Relaxed structures: Fm-3m Pt(111) on Pm-3m VTc(111)

7 cells of Pt(111) on 3 of VTc(111), with [12-3] along [1-21]; the film is strained by −0.1% and −0.1% in the plane and +0.3% along its normal. The learned potential PET-MAD placed the film on the substrate, for up to three pairs of terminations. DFT then relaxed up to 6 Å on each side of the interface, with the rest of the substrate held and the rest of the film rigid, and the same atoms of each slab alone.

The interface (42 Pt, 21 Tc and 21 V atoms), relaxed in r2SCAN+rVV10:
84
Lattice="0 7.3561 0 -6.3705 -3.678 0 0 0 38.4" pbc="T T F"
Tc -2.123 1.218 7.137
Tc -4.247 4.896 7.137
Tc 0 4.896 7.137
V -4.246 -0.005 7.858
V -2.123 3.673 7.858
V 0.001 7.351 7.858
Tc -4.247 2.45 8.636
Tc 0 2.449 8.636
Tc -2.123 6.128 8.636
V -2.123 1.225 9.472
V -4.247 4.903 9.472
V 0 4.903 9.472
Tc -4.247 -0.001 10.368
Tc -2.123 3.677 10.368
Tc 0 7.355 10.368
V -4.247 2.451 11.219
V 0 2.451 11.219
V -2.123 6.129 11.219
Tc -4.247 -2.452 12.084
Tc -2.123 1.226 12.084
Tc 0 4.904 12.084
V -4.251 -0.001 12.961
V 0 0.003 12.962
V -2.122 3.677 12.962
Tc -2.123 -1.226 13.821
Tc -4.247 2.452 13.811
Tc 0 2.451 13.848
V -4.249 -2.438 14.663
V -2.113 1.221 14.663
V -0.013 4.898 14.664
Tc -4.253 0.022 15.552
Tc -6.351 3.672 15.552
Tc -2.141 3.664 15.551
V -2.126 -1.224 16.348
V -4.248 2.454 16.29
V -0.002 2.453 16.434
Tc -4.224 -2.372 17.31
Tc -2.067 1.166 17.311
Tc -0.084 4.888 17.308
V -4.304 0.291 18.063
V -2.346 3.492 18.063
V -6.096 3.582 18.063
Pt -2.127 -1.225 18.861
Pt -3.019 1.471 19.87
Pt -5.714 1.876 19.872
Pt -4.014 4.009 19.873
Pt -4.836 -0.871 20.009
Pt -0.464 0.934 20.015
Pt -1.085 3.607 20.014
Pt -3.601 -1.769 22.221
Pt -1.862 0.327 22.223
Pt -4.551 0.869 22.213
Pt -2.726 2.985 22.215
Pt -5.471 3.507 22.216
Pt -0.915 5.13 22.223
Pt -0.002 2.455 22.311
Pt -5.161 -2.287 24.53
Pt -3.343 -0.174 24.503
Pt -6.061 0.362 24.531
Pt -1.533 1.937 24.53
Pt -4.251 2.456 24.484
Pt -2.429 4.559 24.503
Pt -0.614 6.662 24.506
Pt -2.128 -1.22 26.768
Pt -4.859 -0.694 26.768
Pt -0.308 0.882 26.768
Pt -3.038 1.408 26.768
Pt -5.769 1.933 26.768
Pt -1.218 3.509 26.768
Pt -3.949 4.035 26.768
Pt -3.643 -1.744 29.023
Pt -1.823 0.358 29.023
Pt -4.553 0.883 29.023
Pt -0.003 2.46 29.023
Pt -2.733 2.985 29.023
Pt -5.464 3.51 29.023
Pt -0.913 5.087 29.023
Pt -5.158 -2.265 31.316
Pt -3.338 -0.163 31.316
Pt -6.068 0.362 31.316
Pt -1.518 1.938 31.316
Pt -4.248 2.464 31.316
Pt -2.428 4.566 31.316
Pt -0.608 6.667 31.316

The slab of Pm-3m VTc(111) alone (21 Tc and 21 V atoms), relaxed in r2SCAN+rVV10:
42
Lattice="0 7.3561 0 -6.3705 -3.678 0 0 0 24" pbc="T T F"
Tc -2.123 1.218 6.629
Tc -4.247 4.896 6.629
Tc 0 4.896 6.629
V -4.246 -0.005 7.351
V -2.123 3.673 7.351
V 0.001 7.351 7.351
Tc -4.247 2.45 8.128
Tc 0 2.449 8.128
Tc -2.123 6.128 8.128
V -2.123 1.225 8.964
V -4.247 4.903 8.964
V 0 4.903 8.964
Tc -4.247 -0.001 9.86
Tc -2.123 3.677 9.86
Tc 0 7.355 9.86
V -4.247 2.451 10.711
V 0 2.451 10.711
V -2.123 6.129 10.711
Tc -4.247 -2.452 11.577
Tc -2.123 1.226 11.577
Tc 0 4.904 11.577
V -4.247 0 12.461
V 0 0 12.461
V -2.124 3.678 12.461
Tc -2.124 -1.226 13.323
Tc -4.247 2.452 13.323
Tc 0 2.452 13.323
V -4.25 -2.45 14.194
V -2.127 1.228 14.194
V -0.003 4.906 14.194
Tc -4.25 0.002 15.053
Tc -0.003 0.002 15.053
Tc -2.126 3.68 15.053
V -2.128 -1.223 15.988
V -4.252 2.455 15.988
V -0.004 2.455 15.988
Tc -4.25 -2.45 16.703
Tc -2.126 1.228 16.702
Tc -0.003 4.906 16.703
V -4.252 0.003 17.43
V -0.005 0.003 17.43
V -2.129 3.681 17.43

The strained slab of Fm-3m Pt(111) alone (42 Pt atoms), relaxed in r2SCAN+rVV10:
42
Lattice="0 7.3561 0 -6.3705 -3.678 0 0 0 25.6" pbc="T T F"
Pt -2.123 -1.224 7.127
Pt -4.853 -0.699 7.127
Pt -0.303 0.878 7.127
Pt -3.033 1.403 7.127
Pt -5.763 1.929 7.127
Pt -1.213 3.505 7.127
Pt -3.943 4.03 7.127
Pt -3.641 -1.752 9.42
Pt -1.821 0.35 9.42
Pt -4.551 0.875 9.42
Pt 0 2.452 9.42
Pt -2.731 2.977 9.42
Pt -5.461 3.502 9.42
Pt -0.91 5.079 9.42
Pt -5.159 -2.277 11.674
Pt -3.339 -0.175 11.674
Pt -6.069 0.35 11.674
Pt -1.519 1.926 11.674
Pt -4.249 2.452 11.674
Pt -2.429 4.554 11.674
Pt -0.609 6.655 11.674
Pt -2.124 -1.225 13.926
Pt -4.854 -0.699 13.926
Pt -0.303 0.877 13.926
Pt -3.034 1.402 13.926
Pt -5.764 1.928 13.926
Pt -1.214 3.504 13.926
Pt -3.944 4.029 13.926
Pt -3.639 -1.749 16.18
Pt -6.369 -1.224 16.18
Pt -1.819 0.353 16.18
Pt -4.549 0.878 16.18
Pt -2.729 2.98 16.18
Pt -5.459 3.505 16.18
Pt -0.908 5.082 16.18
Pt -5.154 -2.27 18.474
Pt -3.333 -0.169 18.474
Pt -6.064 0.357 18.474
Pt -1.513 1.933 18.474
Pt -4.244 2.459 18.474
Pt -2.423 4.56 18.474
Pt -0.603 6.662 18.474

The interface (42 Pt, 21 Tc and 21 V atoms), relaxed in r2SCAN+rVV10:
84
Lattice="0 7.3561 0 -6.3705 -3.678 0 0 0 38.4" pbc="T T F"
V -6.369 -1.227 7.098
V -4.245 2.451 7.098
V -2.121 6.129 7.098
Tc -4.248 -2.453 7.836
Tc -2.125 1.225 7.836
Tc -0.001 4.904 7.836
V -4.245 0 8.538
V -6.369 3.678 8.538
V -2.122 3.678 8.538
Tc -2.124 -1.227 9.459
Tc -4.248 2.451 9.459
Tc -0.001 2.451 9.459
V -4.248 -2.453 10.349
V -2.124 1.225 10.349
V -0.001 4.903 10.349
Tc -4.247 -0.001 11.176
Tc 0 -0.001 11.176
Tc -2.124 3.677 11.176
V -2.123 -1.226 12.046
V -4.247 2.452 12.046
V 0 2.452 12.046
Tc -2.128 1.233 12.927
Tc -4.242 4.904 12.926
Tc -0.005 4.899 12.928
V -4.248 0 13.779
V 0 0 13.76
V -2.124 3.679 13.803
Tc -6.362 -1.239 14.649
Tc -2.118 -1.211 14.649
Tc -4.264 2.451 14.649
V -4.234 -2.432 15.485
V -6.364 1.205 15.484
V -2.148 1.23 15.484
Tc -2.124 3.679 16.344
Tc -0.002 0.002 16.353
Tc -4.252 0.005 16.473
V -0.134 2.349 17.349
V -4.272 2.622 17.349
V -1.97 6.066 17.348
Tc -4.242 -2.258 17.863
Tc -6.207 1.127 17.862
Tc -2.295 1.133 17.861
Pt -0.002 0.001 19.059
Pt -5.527 -0.965 19.803
Pt -2.777 -0.623 19.804
Pt -4.449 1.59 19.805
Pt -1.749 2.132 20.092
Pt -3.656 4.125 20.096
Pt -0.976 4.778 20.092
Pt -5.237 -2.6 22.173
Pt -4.248 0.002 22.192
Pt -1.5 0.45 22.17
Pt -6.011 2.16 22.17
Pt -3.306 2.578 22.292
Pt -0.584 3.208 22.292
Pt -2.487 5.252 22.291
Pt -3.966 -1.574 24.517
Pt -5.751 0.545 24.517
Pt -3.026 1.031 24.519
Pt -0.308 1.569 24.483
Pt -4.859 3.162 24.483
Pt -2.124 3.68 24.55
Pt -1.205 6.308 24.481
Pt -5.463 -1.05 26.762
Pt -2.733 -0.525 26.762
Pt -0.003 0.001 26.762
Pt -4.553 1.577 26.762
Pt -1.823 2.103 26.762
Pt -3.643 4.204 26.762
Pt -0.913 4.73 26.762
Pt -5.162 -2.627 29.017
Pt -4.252 0 29.017
Pt -1.522 0.525 29.017
Pt -6.072 2.101 29.017
Pt -3.342 2.627 29.017
Pt -0.612 3.152 29.017
Pt -2.432 5.254 29.017
Pt -3.953 -1.576 31.31
Pt -5.773 0.526 31.31
Pt -3.043 1.051 31.31
Pt -0.313 1.577 31.31
Pt -4.863 3.153 31.31
Pt -2.133 3.678 31.31
Pt -1.223 6.305 31.31

The slab of Pm-3m VTc(111) alone (21 Tc and 21 V atoms), relaxed in r2SCAN+rVV10:
42
Lattice="0 7.3561 0 -6.3705 -3.678 0 0 0 24" pbc="T T F"
V -6.369 -1.227 6.627
V -4.245 2.451 6.627
V -2.121 6.129 6.627
Tc -4.248 -2.453 7.364
Tc -2.125 1.225 7.364
Tc -0.001 4.904 7.364
V -4.245 0 8.066
V -6.369 3.678 8.066
V -2.122 3.678 8.066
Tc -2.124 -1.227 8.988
Tc -4.248 2.451 8.988
Tc -0.001 2.451 8.988
V -4.248 -2.453 9.878
V -2.124 1.225 9.878
V -0.001 4.903 9.878
Tc -4.247 -0.001 10.705
Tc 0 -0.001 10.705
Tc -2.124 3.677 10.705
V -2.123 -1.226 11.574
V -4.247 2.452 11.574
V 0 2.452 11.574
Tc -4.248 -2.452 12.457
Tc -2.124 1.226 12.457
Tc -0.001 4.904 12.457
V -4.247 0 13.322
V 0 0 13.322
V -2.124 3.678 13.322
Tc -2.126 -1.225 14.194
Tc -4.25 2.453 14.194
Tc -0.003 2.453 14.194
V -4.249 -2.451 15.101
V -2.126 1.227 15.101
V -0.003 4.905 15.101
Tc -4.254 0.004 15.914
Tc -0.007 0.004 15.914
Tc -2.13 3.682 15.915
V -2.127 -1.224 16.703
V -4.251 2.453 16.703
V -0.003 2.454 16.702
Tc -4.253 -2.448 17.434
Tc -2.128 1.227 17.434
Tc -0.004 4.906 17.434
